Relaxed structures from a DFT study of C on O's site in a stack of amorphous Ta2O5 between TiN(001) electrodes with 5.2 more O per nm²

They can include metastable forms and reference structures, such as a clean host or a free molecule. Learned potentials proposed many of the starting structures, and made any amorphous part.

A periodic cell (CN65O111Ta40Ti65), relaxed in r2SCAN:
282
Lattice="10.79 0 0 0 10.79 0 -1.1909 1.031 29.9205" pbc="T T T"
Ti 10.381 7.939 0.029
Ti 9.575 1.369 0.058
Ti 7.053 2.94 0.126
Ti 0.536 3.813 0.128
Ti 6.283 7.17 0.127
Ti 1.26 10.461 0.129
N 7.494 0.897 0.33
N 0.895 1.754 0.323
N 4.992 2.553 0.297
N 9.155 3.371 0.344
N 2.541 4.239 0.253
N 6.705 5.033 0.316
N 0.023 5.905 0.281
N 4.158 6.756 0.287
N 8.337 7.54 0.271
N 1.72 8.413 0.308
N 5.876 9.244 0.31
N 9.996 10.045 0.326
N 3.342 0.122 0.416
Ti 5.44 0.502 0.424
N 0.448 3.829 2.334
N 4.594 4.658 2.338
Ti 0.016 5.899 2.347
N 2.099 6.312 2.333
Ti 4.163 6.714 2.335
N 6.258 7.132 2.32
N 10.403 7.966 2.33
N 1.264 10.462 2.337
Ti 3.301 0.101 2.42
N 5.429 0.508 2.364
Ti 7.551 0.912 2.426
N 9.582 1.338 2.37
Ti 0.87 1.759 2.388
N 2.931 2.175 2.41
Ti 4.965 2.629 2.406
N 7.081 2.987 2.357
Ti 9.16 3.418 2.376
Ti 2.526 4.235 2.354
Ti 6.689 5.077 2.361
N 8.747 5.473 2.368
Ti 8.34 7.549 2.357
Ti 1.709 8.377 2.358
N 3.769 8.805 2.355
Ti 5.846 9.168 2.403
N 7.921 9.625 2.353
Ti 9.993 10.037 2.375
Ti 5.439 0.505 4.458
N 7.505 0.918 4.53
Ti 9.559 1.349 4.506
N 0.848 1.752 4.502
N 5.008 2.586 4.503
Ti 7.089 2.996 4.519
Ti 0.415 3.834 4.499
N 2.512 4.244 4.46
Ti 4.59 4.66 4.492
N 6.665 5.066 4.515
Ti 8.738 5.471 4.501
N 0.014 5.895 4.474
Ti 2.084 6.314 4.495
N 4.174 6.727 4.462
Ti 6.263 7.139 4.459
N 8.322 7.55 4.488
Ti 10.386 7.952 4.499
N 1.677 8.388 4.455
Ti 3.758 8.797 4.503
N 5.844 9.213 4.488
Ti 7.925 9.638 4.498
N 9.98 10.052 4.497
Ti 1.252 10.457 4.476
N 3.342 10.878 4.501
Ti 2.932 2.173 4.555
N 9.145 3.409 4.56
Ti 1.667 8.416 6.537
N 5.424 0.503 6.617
Ti 7.509 0.901 6.64
Ti 0.815 1.725 6.619
Ti 5.003 2.597 6.598
Ti 2.509 4.25 6.564
N 4.583 4.658 6.649
N 8.713 5.479 6.646
Ti -0.049 5.88 6.592
N 2.085 6.32 6.594
Ti 4.215 6.705 6.558
N 6.243 7.142 6.624
Ti 8.282 7.536 6.642
N 10.377 7.977 6.623
N 3.76 8.795 6.595
Ti 5.853 9.211 6.581
N 7.913 9.631 6.649
Ti 9.975 10.079 6.606
N 1.263 10.467 6.617
Ti 3.347 10.879 6.579
N 9.557 1.342 6.681
N 2.922 2.162 6.665
N 7.065 2.999 6.713
N 0.412 3.823 6.668
Ti 6.659 5.105 6.658
Ti 9.119 3.413 6.766
N 2.523 4.258 8.591
N -0.007 5.902 8.649
N 1.661 8.399 8.577
N 5.83 9.213 8.616
N 7.469 0.905 8.741
N 0.891 1.714 8.664
Ti 2.954 2.132 8.673
N 4.969 2.584 8.723
Ti 2.072 6.368 8.718
N 4.164 6.717 8.657
N 8.3 7.544 8.683
Ti 3.743 8.76 8.706
N 9.994 10.074 8.71
N 3.358 10.878 8.657
Ti 6.964 2.989 8.803
N 6.585 5.118 8.765
Ti 10.41 7.987 8.751
Ti 0.54 3.9 8.858
Ti 5.436 0.442 8.972
C 9.131 3.418 8.994
Ti 4.466 4.704 9.004
Ti 7.903 9.637 8.963
Ti 1.299 10.44 8.99
Ti 9.699 1.274 9.136
Ti 6.2 7.169 9.054
Ti 8.698 5.504 9.255
N 8.352 3.44 10.148
O 3.608 8.819 10.539
O 0.788 3.795 10.649
O 2.017 6.394 10.556
O -0.36 8.003 10.598
O 7.751 9.521 10.75
O 1.62 10.474 10.745
O 5.241 11.022 10.732
O 6.175 7.433 10.818
O 10.208 1.465 10.915
O 3.925 4.59 10.869
O 8.985 5.818 11.06
O 3.258 1.763 11.168
Ta 3.478 10.431 11.428
O 6.065 3.053 11.671
Ta 0.472 2.551 12.098
Ta 9.95 7.177 12.138
Ta 4.207 3.104 12.182
Ta 2.325 5.601 12.164
Ta 6.759 8.733 12.212
Ta 7.873 3.543 12.301
O 4.827 9.399 12.647
O 2.202 3.669 12.732
O 9.819 3.46 12.781
O 0.542 5.984 12.77
O 8.27 7.769 12.876
O 3.129 7.036 12.989
O 0.017 8.713 13.022
O 1.013 1.119 13.245
O 7.251 5.005 13.245
O 2.654 9.963 13.199
O 7.124 10.34 13.219
O 4.517 4.794 13.363
O 7.737 2.2 13.601
O 5.789 7.49 13.625
O 4.366 2.071 13.824
Ta 0.751 10.107 13.965
Ta 3.862 8.473 14.116
O 9.651 10.817 14.052
Ta 5.796 5.722 14.438
Ta 7.961 0.509 14.594
O 1.881 8.412 14.889
O 4.365 6.811 15.439
O 5.89 3.954 15.52
O 4.427 9.688 15.479
Ta 4.787 2.458 15.626
O 6.196 1.036 15.689
O 7.45 9.671 15.697
O 7.236 6.283 15.809
O 9.866 7.878 15.763
O 0.604 10.323 15.872
O 3.208 3.436 16.02
O 1.091 5.761 16.198
O 9.002 1.089 16.422
Ta 0.948 7.592 16.442
O 0.722 2.639 16.515
Ta 8.114 8.063 16.482
Ta 5.518 10.281 17.012
Ta 0.197 0.987 17.063
Ta 1.911 4.226 17.212
O 5.918 8.378 17.191
O 4.333 1.33 17.269
O 2.661 7.966 17.298
O 7.819 3.297 17.472
Ta 4.281 6.977 17.501
O 5.478 5.452 17.579
Ta 7.277 5.108 17.674
O 3.054 5.507 17.907
O 8.545 6.544 17.872
O 8.687 8.99 17.981
O 1.69 11.245 18.119
O 0.255 7.734 18.25
O 6.87 11.115 18.173
Ta 8.21 1.614 18.269
O 4.235 10.072 18.557
O 10.011 1.169 18.712
O 2.634 2.94 18.68
O 0.575 4.348 18.657
Ta 3.237 1.07 19.078
O 4.672 7.535 19.231
Ta 9.479 7.741 19.37
O 7.188 5.085 19.513
O 8.098 2.329 20.037
O 7.504 7.921 20.126
Ta 1.271 3.597 20.237
O 4.743 1.279 20.316
Ta 3.731 8.826 20.28
O 9.338 6.279 20.484
O 2.61 10.402 20.574
O 1.955 1.816 20.684
O 9.738 9.067 20.771
O 2.45 4.796 20.924
Ta 7.296 6.254 21.138
O 2.813 7.467 21.096
O 7.119 10.587 21.14
O -0.381 3.414 21.163
O 5.413 5.95 21.369
O 4.877 9.267 21.622
Ta 8.578 3.05 21.758
Ta 8.161 9.195 21.812
Ta 5.68 0.858 21.962
Ta 3.635 5.901 22.148
O 8.006 4.742 22.192
O 6.752 2.285 22.286
Ta 2.104 11.513 22.389
O 7.537 7.564 22.601
O 4.012 1.437 22.889
O 0.447 11.056 23.037
O 4.011 4.329 23.141
O 1.862 5.974 23.203
O 9.205 2.143 23.284
O 1.832 2.42 23.279
O 8.836 10.08 23.314
O 4.273 7.272 23.363
O 2.867 9.955 23.394
O 5.84 10.414 23.553
Ta 4.47 9.122 23.759
Ta 3.339 2.95 24.341
Ta 9.717 11.463 24.384
Ta 1.375 5.913 24.939
O 0.435 7.633 25.013
O 5.143 3.067 25.306
O 2.413 4.249 25.304
O -0.27 5.062 25.457
O 0.3 1.358 25.55
O 4.578 8.74 25.61
O 8.367 1.243 25.742
O 3.001 1.471 25.687
O 7.838 4.273 25.892
O 9.549 9.997 25.872
O 5.458 5.939 26.014
O 2.626 6.863 26.019
O 1.306 9.839 26.342
Ta 6.057 4.197 26.401
O 9.185 7.216 26.432
Ta -0.095 8.57 26.538
Ta 9.146 5.426 26.731
Ta 4.295 7.21 26.764
Ta 1.663 11.684 26.835
Ta 8.758 11.213 27.408
O 1.84 2.532 28.058
O 7.592 6.007 28.076
O 0.74 7.631 28.071
O 7.032 10.732 28.112
O -0.128 11.488 28.142
O 8.479 2.203 28.215
O 5.786 3.756 28.167
O -0.685 4.835 28.211
O 3.626 5.887 28.158
O 4.98 8.174 28.224
O 9.307 9.271 28.167
O 2.678 10.567 28.225
Ti 1.782 3.08 29.735
Ti 7.542 6.403 29.779
Ti 0.931 7.42 29.84
Ti 3.402 5.684 29.887
Ti 2.61 9.944 29.863
Ti 6.714 10.68 29.904

A periodic cell (CN65O111Ta40Ti65), relaxed in r2SCAN:
282
Lattice="10.79 0 0 0 10.79 0 -1.1909 1.031 29.9205" pbc="T T T"
Ti 9.588 1.351 0.038
Ti 10.39 7.913 0.023
Ti 7.079 2.92 0.105
Ti 0.543 3.797 0.117
Ti 6.304 7.151 0.11
Ti 1.282 10.444 0.104
N 2.558 4.221 0.228
N 8.355 7.516 0.244
N 7.513 0.877 0.302
N 0.914 1.729 0.311
N 5.003 2.535 0.267
N 9.168 3.349 0.323
N 6.724 5.013 0.291
N 0.038 5.883 0.259
N 4.171 6.735 0.262
N 1.741 8.392 0.292
N 5.89 9.221 0.28
N 10.012 10.027 0.301
N 3.352 0.099 0.39
Ti 5.451 0.481 0.388
N 5.445 0.486 2.329
N 7.094 2.964 2.327
N 0.47 3.809 2.308
Ti 2.539 4.213 2.327
N 4.612 4.638 2.312
Ti 6.706 5.054 2.319
N 8.766 5.452 2.349
Ti 0.033 5.876 2.318
N 2.117 6.291 2.315
Ti 4.185 6.695 2.301
N 6.274 7.108 2.289
Ti 8.353 7.524 2.334
N 10.425 7.943 2.303
Ti 1.735 8.35 2.325
N 3.785 8.782 2.331
N 7.938 9.605 2.316
Ti 10.014 10.017 2.344
N 1.281 10.437 2.326
Ti 7.562 0.885 2.383
N 9.6 1.313 2.355
Ti 0.888 1.74 2.361
N 2.948 2.154 2.384
Ti 4.983 2.602 2.364
Ti 9.187 3.401 2.365
Ti 5.855 9.152 2.365
Ti 3.323 10.869 2.389
Ti 5.455 0.479 4.408
N 2.535 4.223 4.438
N 4.191 6.703 4.433
Ti 6.27 7.108 4.417
N 8.341 7.53 4.446
N 1.698 8.362 4.423
N 5.86 9.186 4.45
N 9.998 10.024 4.446
N 7.522 0.895 4.474
Ti 9.582 1.313 4.503
N 0.871 1.732 4.484
Ti 2.959 2.155 4.533
N 5.026 2.562 4.45
Ti 7.094 2.983 4.484
N 9.169 3.388 4.509
Ti 0.451 3.813 4.454
Ti 4.609 4.641 4.468
N 6.687 5.048 4.472
Ti 8.759 5.465 4.489
N 0.039 5.871 4.453
Ti 2.111 6.288 4.478
Ti 10.417 7.933 4.461
Ti 3.77 8.767 4.481
Ti 7.946 9.6 4.46
Ti 1.271 10.437 4.48
N 3.364 10.853 4.468
Ti 5.014 2.564 6.53
Ti 2.504 4.232 6.545
Ti 4.239 6.698 6.534
Ti 1.695 8.353 6.508
Ti 5.86 9.171 6.539
Ti 9.979 10.034 6.54
Ti 3.396 10.842 6.543
N 5.442 0.475 6.578
Ti 7.496 0.876 6.564
Ti 0.854 1.743 6.596
N 2.946 2.14 6.614
N 7.099 2.982 6.635
Ti 9.189 3.406 6.606
N 4.606 4.636 6.619
Ti 6.689 5.087 6.625
Ti -0.006 5.85 6.583
N 2.11 6.293 6.591
N 6.26 7.119 6.579
Ti 8.298 7.519 6.562
N 10.402 7.947 6.586
N 3.776 8.766 6.574
N 7.921 9.605 6.595
N 1.287 10.443 6.611
N 9.576 1.317 6.657
N 0.447 3.8 6.658
N 8.74 5.465 6.651
N 7.47 0.862 8.645
Ti 3.029 2.133 8.59
N 2.542 4.216 8.604
N 0.035 5.879 8.633
N 8.291 7.564 8.632
N 1.682 8.364 8.573
N 5.824 9.186 8.589
N 9.996 10.019 8.612
N 3.38 10.858 8.619
N 0.927 1.716 8.727
N 5.025 2.523 8.668
Ti 6.947 2.938 8.67
N 6.639 5.108 8.704
Ti 2.095 6.312 8.713
N 4.187 6.702 8.654
Ti -0.339 8.008 8.725
Ti 3.748 8.736 8.665
Ti 1.299 10.394 8.685
Ti 9.532 1.188 8.839
Ti 5.449 0.42 8.896
N 9.283 3.444 8.913
Ti 4.557 4.674 8.858
Ti 7.907 9.589 8.86
Ti 0.606 3.832 8.969
Ti 8.716 5.647 8.982
Ti 6.184 7.174 9.088
C 8.459 3.256 9.982
O 3.516 8.837 10.539
O 2.005 6.174 10.622
O -0.364 8.09 10.572
O 9.902 1.087 10.701
O 4.325 4.335 10.696
O 7.726 9.566 10.702
O 1.579 10.608 10.664
O 5.216 11.046 10.715
O 0.727 3.46 10.771
O 8.837 6.004 10.819
O 6.112 7.528 10.839
Ta 0.824 1.563 11.213
O 8.853 3.396 11.24
O 3.066 1.8 11.266
Ta 3.509 10.437 11.401
Ta 9.685 7.255 12.021
O 6.089 2.901 12.069
Ta 4.089 3.299 12.245
Ta 6.69 8.923 12.153
Ta 1.882 5.792 12.377
Ta 7.652 3.516 12.735
O 4.786 9.501 12.667
O 2.403 4.043 12.813
O 0.063 5.956 12.843
O 8.148 7.945 12.889
O 0.807 1.021 12.99
O 0.01 8.63 13.012
O 2.951 7.08 13.118
O 2.598 9.981 13.174
O 7.079 10.541 13.199
O 4.749 4.874 13.341
O 7.398 5.21 13.421
O 5.715 7.612 13.651
O 4.272 2.149 13.895
O 8.149 2.334 14.05
Ta 0.707 10.033 13.954
O 9.61 10.657 14.111
Ta 3.842 8.544 14.158
Ta 5.807 5.862 14.508
Ta 7.981 11.249 14.693
O 1.834 8.487 14.97
O 5.914 3.979 15.502
O 4.338 6.875 15.487
O 4.39 9.736 15.501
Ta 4.785 2.5 15.649
O 6.182 1.057 15.719
O 7.431 9.655 15.728
O 9.898 7.964 15.845
O 0.647 10.5 15.829
O 7.255 6.362 15.89
O 3.24 3.524 16.098
O 1.11 5.806 16.23
O 9.02 1.053 16.499
O 0.729 2.717 16.541
Ta 0.968 7.623 16.539
Ta 8.15 8.091 16.56
Ta 0.214 1.062 17.09
Ta 5.488 10.338 17.076
O 5.872 8.436 17.24
O 4.308 1.353 17.306
Ta 1.928 4.272 17.273
O 2.673 8.024 17.367
O 7.838 3.323 17.514
O 5.484 5.483 17.58
Ta 4.294 7.015 17.562
Ta 7.287 5.134 17.726
O 8.571 6.559 17.934
O 3.051 5.564 17.99
O 8.682 9.017 18.067
O 6.864 11.139 18.2
O 1.677 11.264 18.162
Ta 8.219 1.643 18.322
O 0.261 7.749 18.335
O 4.215 10.104 18.605
O 2.617 2.973 18.721
O 0.561 4.392 18.698
O 10.03 1.275 18.762
Ta 3.215 1.103 19.119
O 4.688 7.559 19.29
Ta 9.476 7.753 19.453
O 7.174 5.107 19.554
O 8.066 2.347 20.085
O 7.495 7.929 20.171
O 4.728 1.312 20.343
Ta 1.235 3.618 20.273
Ta 3.702 8.845 20.311
O 9.325 6.293 20.563
O 2.592 10.427 20.613
O 1.928 1.838 20.71
O 9.713 9.088 20.839
O 2.426 4.81 20.947
O 2.782 7.481 21.11
O -0.416 3.45 21.201
Ta 7.268 6.275 21.204
O 7.092 10.611 21.15
O 5.394 5.961 21.395
O 4.853 9.278 21.647
Ta 8.552 3.076 21.806
Ta 8.115 9.222 21.851
Ta 5.661 0.884 21.991
Ta 3.607 5.91 22.169
O 6.733 2.306 22.333
O 7.971 4.764 22.251
Ta 2.077 11.525 22.413
O 7.478 7.592 22.648
O 3.994 1.451 22.907
O 0.418 11.061 23.041
O 3.998 4.34 23.15
O 1.841 5.972 23.208
O 9.194 2.17 23.315
O 1.812 2.434 23.298
O 8.796 10.105 23.34
O 4.239 7.287 23.379
O 2.847 9.975 23.423
O 5.827 10.426 23.565
Ta 4.451 9.136 23.779
Ta 3.33 2.957 24.356
Ta 9.702 11.478 24.407
Ta 1.367 5.916 24.948
O 0.422 7.628 25.001
O 5.142 3.062 25.294
O 2.415 4.256 25.323
O -0.27 5.049 25.446
O 0.296 1.361 25.558
O 4.576 8.748 25.62
O 8.351 1.236 25.749
O 3.002 1.465 25.679
O 7.844 4.257 25.869
O 9.546 9.994 25.87
O 5.463 5.932 25.985
O 2.62 6.876 26.016
O 1.301 9.829 26.326
Ta 6.064 4.192 26.385
O 9.187 7.202 26.428
Ta -0.099 8.562 26.534
Ta 9.145 5.411 26.723
Ta 4.301 7.193 26.752
Ta 1.669 11.67 26.831
Ta 8.758 11.192 27.412
O 1.846 2.519 28.042
O 7.585 5.978 28.049
O 5.798 3.735 28.144
O 3.64 5.863 28.133
O 0.748 7.613 28.05
O 7.036 10.71 28.096
O -0.112 11.467 28.133
O 8.499 2.191 28.198
O -0.681 4.815 28.196
O 5.001 8.149 28.205
O 9.322 9.254 28.156
O 2.696 10.549 28.199
Ti 1.793 3.067 29.72
Ti 7.553 6.38 29.754
Ti 0.948 7.395 29.817
Ti 2.627 9.921 29.838
Ti 3.414 5.657 29.865
Ti 6.727 10.659 29.897

A periodic cell (CN65O111Ta40Ti65), relaxed in r2SCAN:
282
Lattice="10.79 0 0 0 10.79 0 -1.1909 1.031 29.9205" pbc="T T T"
Ti 10.37 7.929 0.03
Ti 9.565 1.357 0.061
Ti 7.053 2.927 0.108
Ti 0.532 3.8 0.13
Ti 6.277 7.17 0.138
Ti 1.261 10.452 0.133
N 2.539 4.225 0.242
N 7.491 0.884 0.326
N 0.895 1.741 0.321
N 4.987 2.544 0.289
N 9.143 3.358 0.346
N 6.705 5.012 0.315
N 0.014 5.894 0.279
N 4.152 6.745 0.277
N 8.334 7.533 0.269
N 1.719 8.402 0.305
N 5.871 9.227 0.299
N 9.989 10.031 0.325
N 3.331 0.109 0.405
Ti 5.433 0.484 0.416
N 0.445 3.816 2.325
Ti 2.524 4.225 2.348
N 4.591 4.642 2.333
Ti 6.681 5.054 2.345
Ti 0.009 5.882 2.333
N 2.094 6.298 2.326
Ti 4.163 6.711 2.325
N 6.252 7.116 2.312
N 10.399 7.954 2.33
Ti 1.708 8.358 2.345
N 3.762 8.792 2.346
N 1.258 10.448 2.335
N 5.422 0.493 2.36
Ti 7.535 0.9 2.411
N 9.577 1.32 2.366
Ti 0.864 1.749 2.375
N 2.93 2.161 2.405
Ti 4.963 2.603 2.379
N 7.072 2.97 2.361
Ti 9.156 3.404 2.388
N 8.741 5.463 2.376
Ti 8.331 7.524 2.357
Ti 5.836 9.17 2.388
N 7.914 9.615 2.354
Ti 9.984 10.03 2.371
Ti 3.305 10.872 2.41
Ti 5.43 0.489 4.435
N 2.513 4.228 4.449
Ti 6.239 7.127 4.438
N 1.674 8.376 4.449
N 7.498 0.898 4.518
Ti 9.559 1.313 4.507
N 0.849 1.733 4.494
Ti 2.934 2.151 4.549
N 4.995 2.566 4.492
Ti 7.059 2.977 4.549
N 9.141 3.392 4.527
Ti 0.443 3.815 4.483
Ti 4.575 4.64 4.488
N 6.652 5.054 4.488
Ti 8.73 5.469 4.537
N 0.017 5.883 4.452
Ti 2.083 6.3 4.485
N 4.164 6.711 4.452
N 8.314 7.545 4.463
Ti 10.391 7.955 4.497
Ti 3.746 8.785 4.501
N 5.835 9.197 4.481
Ti 7.917 9.614 4.506
N 9.978 10.033 4.486
Ti 1.255 10.45 4.466
N 3.338 10.862 4.498
Ti 2.497 4.226 6.545
Ti 1.67 8.401 6.539
N 5.42 0.486 6.619
Ti 7.503 0.877 6.63
Ti 0.819 1.709 6.617
Ti 5.01 2.559 6.61
Ti 9.139 3.364 6.585
N 0.417 3.8 6.643
Ti 6.622 5.085 6.628
Ti -0.014 5.867 6.566
N 2.084 6.303 6.589
Ti 4.199 6.706 6.551
N 6.229 7.13 6.598
Ti 8.257 7.558 6.564
N 10.376 7.969 6.623
N 3.75 8.779 6.595
Ti 5.825 9.195 6.578
N 7.905 9.623 6.646
Ti 9.989 10.075 6.583
N 1.262 10.45 6.617
Ti 3.337 10.853 6.582
N 9.553 1.329 6.712
N 2.922 2.141 6.654
N 7.067 2.978 6.671
N 4.568 4.635 6.655
N 8.703 5.472 6.666
N 2.501 4.23 8.604
N -0.001 5.862 8.605
N 1.645 8.383 8.599
N 5.815 9.188 8.615
N 0.876 1.712 8.656
Ti 2.967 2.122 8.674
N 4.975 2.554 8.729
Ti 6.928 2.937 8.705
N 6.587 5.079 8.717
Ti 8.7 5.633 8.698
Ti 2.048 6.325 8.713
N 4.159 6.701 8.654
N 8.265 7.536 8.657
Ti 10.421 7.994 8.708
Ti 3.731 8.732 8.698
N 3.357 10.855 8.667
N 7.481 0.903 8.753
Ti 0.57 3.86 8.823
N 10.001 10.033 8.755
Ti 4.473 4.686 8.926
Ti 7.895 9.592 8.914
Ti 5.436 0.415 8.957
N 9.106 3.378 9.041
Ti 1.288 10.438 9.001
Ti 9.663 1.217 9.065
Ti 6.178 7.133 9.062
C 8.523 3.666 10.246
O 3.608 8.793 10.546
O 0.699 3.8 10.642
O 2.022 6.377 10.571
O 10.219 7.618 10.595
O 8.573 4.931 10.7
O 7.743 9.478 10.739
O 5.248 11.027 10.725
O 6.165 7.383 10.832
O 1.62 10.474 10.755
O 10.136 1.462 10.897
O 3.924 4.586 10.875
O 3.249 1.76 11.123
Ta 3.502 10.416 11.4
O 6.012 3.016 11.735
Ta 0.381 2.568 12.056
Ta 4.114 3.093 12.171
Ta 2.414 5.623 12.172
Ta 6.791 8.689 12.189
Ta 7.769 3.489 12.372
Ta 10.138 7.374 12.352
O 4.88 9.403 12.625
O 2.179 3.682 12.697
O 9.76 3.434 12.825
O 0.582 5.997 12.813
O 8.32 7.637 12.826
O 0.168 8.926 12.845
O 3.127 7.127 12.972
O 2.722 10.045 13.213
O 7.223 10.251 13.249
O 1.07 1.218 13.282
O 7.188 5.015 13.273
O 4.418 4.869 13.357
O 5.806 7.505 13.646
O 7.702 2.151 13.698
O 4.318 2.092 13.84
Ta 0.834 10.272 14.011
Ta 3.901 8.513 14.113
O 9.706 10.817 14.094
Ta 5.758 5.723 14.433
Ta 7.98 11.263 14.636
O 1.86 8.478 14.87
O 4.346 6.855 15.437
O 5.861 3.961 15.503
O 4.434 9.722 15.492
Ta 4.777 2.455 15.631
O 6.197 1.034 15.705
O 9.885 7.916 15.699
O 7.435 9.662 15.733
O 7.228 6.3 15.816
O 0.704 10.452 15.892
O 3.208 3.444 16.053
O 1.12 5.789 16.19
Ta 0.98 7.616 16.433
O 9.016 1.072 16.457
Ta 8.144 8.05 16.469
O 0.7 2.701 16.556
Ta 5.516 10.294 17.037
Ta 0.2 1.054 17.121
Ta 1.93 4.264 17.241
O 5.902 8.388 17.212
O 4.331 1.34 17.287
O 2.672 8 17.282
O 7.798 3.306 17.464
Ta 4.301 7.012 17.507
O 5.473 5.473 17.562
Ta 7.275 5.125 17.661
O 3.06 5.548 17.931
O 8.576 6.539 17.851
O 8.7 8.983 17.969
O 0.259 7.758 18.223
O 6.872 11.121 18.197
O 1.677 11.286 18.176
Ta 8.193 1.639 18.292
O 4.229 10.09 18.58
O 2.646 2.97 18.705
O 0.592 4.389 18.682
O 9.996 1.234 18.759
Ta 3.249 1.097 19.107
O 4.658 7.551 19.249
Ta 9.492 7.748 19.367
O 7.183 5.118 19.498
O 8.064 2.365 20.049
O 7.522 7.932 20.113
O 4.755 1.296 20.334
Ta 1.278 3.619 20.257
Ta 3.733 8.846 20.307
O 9.349 6.285 20.478
O 2.615 10.424 20.599
O 1.973 1.843 20.705
O 9.756 9.078 20.757
O 2.453 4.819 20.944
Ta 7.3 6.27 21.137
O 2.815 7.491 21.124
O -0.384 3.424 21.169
O 7.131 10.602 21.151
O 5.423 5.967 21.375
O 4.888 9.291 21.639
Ta 8.579 3.064 21.772
Ta 8.18 9.211 21.807
Ta 5.688 0.867 21.988
O 8.006 4.759 22.192
Ta 3.644 5.915 22.168
O 6.76 2.293 22.314
Ta 2.109 11.525 22.406
O 7.546 7.582 22.591
O 4.021 1.451 22.903
O 0.451 11.068 23.04
O 4.02 4.344 23.153
O 1.875 5.99 23.217
O 9.212 2.157 23.294
O 1.838 2.437 23.291
O 8.851 10.086 23.31
O 4.29 7.287 23.377
O 2.875 9.971 23.414
O 5.849 10.428 23.576
Ta 4.478 9.135 23.782
Ta 3.341 2.961 24.358
Ta 9.717 11.473 24.396
Ta 1.378 5.928 24.95
O 0.423 7.635 25.011
O 5.152 3.068 25.304
O 2.425 4.264 25.319
O -0.26 5.06 25.459
O 0.303 1.36 25.552
O 4.581 8.748 25.626
O 8.369 1.249 25.745
O 3.002 1.477 25.691
O 7.844 4.268 25.878
O 9.542 9.998 25.872
O 5.459 5.938 26.005
O 2.62 6.886 26.028
O 1.297 9.836 26.341
Ta 6.066 4.2 26.397
O 9.179 7.21 26.435
Ta -0.103 8.569 26.542
Ta 9.149 5.419 26.727
Ta 4.3 7.203 26.772
Ta 1.665 11.68 26.842
Ta 8.758 11.208 27.413
O 1.835 2.528 28.052
O 7.577 5.983 28.063
O 0.73 7.621 28.068
O 7.03 10.722 28.105
O -0.129 11.48 28.141
O 8.476 2.196 28.217
O 5.787 3.74 28.157
O -0.694 4.824 28.211
O 3.629 5.874 28.151
O 4.995 8.155 28.226
O 9.305 9.265 28.165
O 2.683 10.559 28.215
Ti 1.774 3.072 29.732
Ti 7.535 6.385 29.767
Ti 0.928 7.407 29.838
Ti 3.395 5.669 29.883
Ti 2.603 9.93 29.855
Ti 6.712 10.665 29.896
